Relaxed structures from a DFT study of Rh on Ag's site in Ag (Fm-3m)

They can include metastable forms and reference structures, such as a clean host or a free molecule. Learned potentials proposed many of the starting structures, and made any amorphous part.

A periodic cell (Ag107Rh), relaxed in PBEsol:
108
Lattice="0 -12.1608 0 -12.1608 0 0 0 0 -12.1608" pbc="T T T"
Ag -0.004 -12.141 -12.147
Ag -10.158 -10.134 -12.147
Ag -2.011 -10.134 -12.147
Ag -0.004 -8.127 -12.147
Ag -10.158 -12.141 -10.14
Ag -2.011 -12.141 -10.14
Ag -8.105 -10.134 -10.14
Ag -4.064 -10.134 -10.14
Rh -0.003 -10.135 -10.139
Ag -10.158 -8.127 -10.139
Ag -6.084 -8.104 -10.14
Ag -2.011 -8.127 -10.14
Ag -8.117 -6.086 -10.139
Ag -4.052 -6.086 -10.14
Ag -0.004 -6.074 -10.14
Ag -10.134 -4.054 -10.14
Ag -6.084 -4.054 -10.14
Ag -2.034 -4.054 -10.14
Ag -8.117 -2.021 -10.14
Ag -4.052 -2.021 -10.14
Ag -0.004 -2.033 -10.14
Ag -6.084 -0.004 -10.14
Ag -0.004 -12.141 -8.132
Ag -10.158 -10.134 -8.133
Ag -6.084 -10.134 -8.109
Ag -2.011 -10.134 -8.133
Ag -8.114 -8.108 -8.114
Ag -4.054 -8.108 -8.114
Ag -0.004 -8.127 -8.133
Ag -10.139 -6.084 -8.114
Ag -6.084 -6.08 -8.112
Ag -2.03 -6.084 -8.114
Ag -8.11 -4.054 -8.112
Ag -4.058 -4.054 -8.112
Ag -0.004 -4.054 -8.109
Ag -10.139 -2.024 -8.114
Ag -6.084 -2.028 -8.112
Ag -2.03 -2.024 -8.114
Ag -8.114 0.001 -8.113
Ag -4.054 0 -8.114
Ag -8.117 -10.134 -6.092
Ag -4.052 -10.134 -6.092
Ag -0.004 -10.134 -6.08
Ag -10.139 -8.108 -6.089
Ag -6.084 -8.106 -6.085
Ag -2.03 -8.108 -6.089
Ag -8.111 -6.081 -6.086
Ag -4.057 -6.081 -6.086
Ag -0.004 -6.086 -6.092
Ag -10.136 -4.054 -6.085
Ag -6.084 -4.054 -6.085
Ag -2.032 -4.054 -6.085
Ag -8.111 -2.027 -6.086
Ag -4.057 -2.027 -6.086
Ag -0.004 -2.022 -6.091
Ag -10.139 0 -6.089
Ag -6.084 -0.001 -6.085
Ag -2.03 0 -6.089
Ag -10.134 -10.134 -4.059
Ag -6.084 -10.134 -4.059
Ag -2.034 -10.134 -4.059
Ag -8.11 -8.106 -4.059
Ag -4.058 -8.106 -4.059
Ag -0.004 -8.104 -4.059
Ag -10.137 -6.08 -4.059
Ag -6.084 -6.079 -4.059
Ag -2.032 -6.08 -4.059
Ag -8.109 -4.054 -4.059
Ag -4.059 -4.054 -4.059
Ag -0.004 -4.054 -4.059
Ag -10.137 -2.028 -4.059
Ag -6.084 -2.029 -4.059
Ag -2.032 -2.028 -4.059
Ag -8.11 -0.001 -4.059
Ag -4.058 -0.001 -4.059
Ag -0.004 -0.004 -4.059
Ag -8.117 -10.134 -2.027
Ag -4.052 -10.134 -2.027
Ag -0.004 -10.134 -2.039
Ag -10.139 -8.108 -2.029
Ag -6.084 -8.106 -2.033
Ag -2.03 -8.108 -2.029
Ag -8.111 -6.081 -2.032
Ag -4.057 -6.081 -2.032
Ag -0.004 -6.086 -2.027
Ag -10.137 -4.054 -2.033
Ag -6.084 -4.054 -2.034
Ag -2.032 -4.054 -2.033
Ag -8.111 -2.027 -2.032
Ag -4.057 -2.027 -2.032
Ag -0.004 -2.021 -2.027
Ag -10.139 0 -2.029
Ag -6.084 -0.001 -2.033
Ag -2.03 0.001 -2.029
Ag -6.084 -10.134 -0.009
Ag -8.115 -8.108 -0.005
Ag -4.054 -8.108 -0.005
Ag -10.139 -6.084 -0.005
Ag -6.084 -6.08 -0.007
Ag -2.03 -6.084 -0.005
Ag -8.11 -4.054 -0.007
Ag -4.058 -4.054 -0.007
Ag -0.004 -4.054 -0.009
Ag -10.139 -2.024 -0.005
Ag -6.084 -2.028 -0.007
Ag -2.03 -2.024 -0.005
Ag -8.115 0.001 -0.005
Ag -4.054 0.001 -0.005
